Relaxed point defects in Ca6Cd2As2S5 (R-3m)

Each is one defect in a periodic cell, named by the atoms that it adds and removes. Nearby atoms may have rearranged, and its site needn't be the most stable one. Unless it was free, the lattice is the bulk crystal's, which may come from another functional.

One S vacancy (As14Ca42Cd14S34), relaxed in r2SCAN:
104
Lattice="8.345 7.227 0 -18.7763 -3.6135 0 -4.1725 -2.409 23.5075" pbc="T T T"
Ca -16.689 -2.408 1.6
Ca -12.519 -2.408 1.6
Ca -10.431 1.204 1.601
Ca -6.259 1.205 1.6
Ca -2.086 1.205 1.601
Ca 0 4.818 1.6
Ca 4.172 4.817 1.6
S -14.604 -1.205 3.203
S -10.432 -1.204 3.203
S -6.259 -1.205 3.202
S -8.345 2.409 3.203
S -4.173 2.409 3.202
S 0 2.409 3.202
S 6.259 6.023 3.202
Ca -18.776 -3.613 4.808
Ca -12.518 0 4.809
Ca -8.345 0 4.809
Ca -4.173 0 4.809
Ca -6.259 3.613 4.809
Ca -2.086 3.614 4.809
Ca 2.086 3.614 4.809
S -16.691 -2.409 6.411
S -12.518 -2.409 6.412
S -10.431 1.205 6.411
S -6.259 1.204 6.411
S -2.087 1.204 6.411
S 0 4.818 6.411
S 4.172 4.818 6.411
Ca -14.604 -1.205 8.014
Ca -10.431 -1.204 8.013
Ca -6.259 -1.205 8.014
Ca -8.346 2.41 8.014
Ca -4.172 2.408 8.014
Ca 0 2.408 8.014
Ca 6.26 6.022 8.014
As -18.776 -3.614 9.781
As -12.518 0 9.778
As -8.345 0.001 9.779
As -4.171 -0.001 9.779
As -6.259 3.613 9.778
As -2.086 3.613 9.778
As 2.085 3.613 9.779
Cd -16.689 -2.409 10.817
Cd -12.518 -2.409 10.813
Cd -10.432 1.203 10.817
Cd -6.257 1.204 10.812
Cd -2.087 1.205 10.817
Cd -0.001 4.819 10.813
Cd 4.172 4.816 10.813
Cd -18.776 -3.613 12.692
Cd -14.61 -3.607 12.693
Cd -12.508 0.003 12.693
Cd -8.351 0.007 12.692
Cd -4.164 0.002 12.692
Cd -2.087 3.605 12.693
Cd 2.084 3.605 12.693
As -16.698 -2.414 13.745
As -12.517 -2.409 13.722
As -8.347 -2.406 13.721
As -10.431 1.215 13.744
As -6.255 1.205 13.721
As -2.078 1.199 13.743
As 4.172 4.814 13.721
Ca -20.886 -4.831 15.484
Ca -14.606 -1.21 15.491
Ca -10.435 -1.199 15.491
Ca -6.259 -1.204 15.489
Ca -8.323 2.396 15.485
Ca -4.166 2.409 15.491
Ca -0.001 2.435 15.485
S -14.596 -3.616 17.093
S -12.524 -0.004 17.093
S -8.342 -0.007 17.091
S -4.179 0.001 17.091
S -2.088 3.621 17.093
S 2.091 3.619 17.091
Ca -16.667 -2.396 18.696
Ca -12.518 -2.409 18.692
Ca -8.341 -2.412 18.692
Ca -10.431 1.178 18.696
Ca -6.263 1.203 18.692
Ca -2.109 1.218 18.696
Ca 4.173 4.822 18.692
S -20.856 -4.814 20.283
S -14.604 -1.203 20.297
S -10.43 -1.205 20.297
S -6.259 -1.205 20.3
S -8.351 2.413 20.283
S -4.173 2.409 20.297
S 0 2.402 20.284
Ca -18.776 -3.613 21.891
Ca -14.606 -3.614 21.901
Ca -12.517 0.002 21.902
Ca -8.344 0.001 21.901
Ca -4.173 -0.001 21.901
Ca -2.085 3.612 21.902
Ca 2.085 3.615 21.901
S -16.691 -2.409 23.501
S -12.518 -2.409 23.502
S -8.345 -2.41 23.502
S -4.172 -2.409 23.502
S -10.431 1.205 23.501
S -6.26 1.205 23.502
S -2.086 1.204 23.501
